Relaxed point defects in CuInTe2 (I-42d)

Each is one defect in a periodic cell, named by the atoms that it adds and removes. Nearby atoms may have rearranged, and its site needn't be the most stable one. Unless it was free, the lattice is the bulk crystal's, which may come from another functional.

One Te vacancy (Cu16In16Te31), relaxed in r2SCAN+rVV10:
63
Lattice="-12.3933 0 0 0 -12.3933 0 18.5899 18.5899 12.4173" pbc="T T T"
In -3.135 -9.302 0.026
Cu -6.214 -6.217 -0.001
In -9.259 -3.09 0.039
In -9.458 -9.755 0.464
Te -7.576 -7.802 1.51
Te -1.343 -7.712 1.515
Te -4.888 -4.647 1.552
Te 1.346 -4.647 1.552
Te -1.343 -1.583 1.59
Te -7.576 -1.493 1.594
Te -4.903 1.549 1.552
In 2.935 0.46 2.64
In -3.097 -6.169 3.127
In 3.134 -6.204 3.065
Cu -6.214 -3.078 3.105
In -3.135 0.007 3.079
Cu -6.205 3.145 3.12
Cu 0.093 -3.065 3.15
Cu -0.32 3.44 3.422
Te 1.678 -1.543 4.455
Te 4.632 -4.426 4.648
Te 4.624 1.764 4.607
Te -1.509 -4.403 4.65
Te -4.643 -1.764 4.655
Te -1.581 1.706 4.7
Te -4.624 4.434 4.68
Te 1.597 4.446 4.681
Cu 3.079 -2.991 6.123
Cu -3.083 -3.098 6.205
In 0.065 -0.048 6.188
In 6.157 0.006 6.158
Cu 3.139 3.069 6.224
In 0 6.205 6.217
In 6.198 6.21 6.199
Cu 9.265 3.054 6.268
Te 1.745 7.829 7.711
Te 1.77 1.543 7.768
Te 7.941 1.466 7.811
Te 10.638 4.636 7.761
Te 4.442 4.659 7.76
Te 7.967 7.751 7.753
Te 4.453 10.844 7.766
Te 10.649 10.844 7.755
In 6.197 3.09 9.304
In 12.395 3.085 9.323
Cu 3.069 6.241 9.254
Cu 9.335 6.226 9.298
In 6.261 9.343 9.334
Cu 3.114 12.393 9.317
In 12.354 9.289 9.363
Cu 9.276 12.286 9.399
Te 7.794 4.849 10.841
Te 13.966 4.861 10.841
Te 4.616 7.589 10.821
Te 10.821 7.531 10.914
Te 13.947 11.059 10.867
Te 4.687 13.698 10.871
Te 10.829 13.721 10.874
Te 7.874 10.838 11.066
Cu 5.877 5.855 12.099
Cu 6.29 12.36 12.371
In 15.493 15.464 12.394
Cu 12.385 18.543 12.401
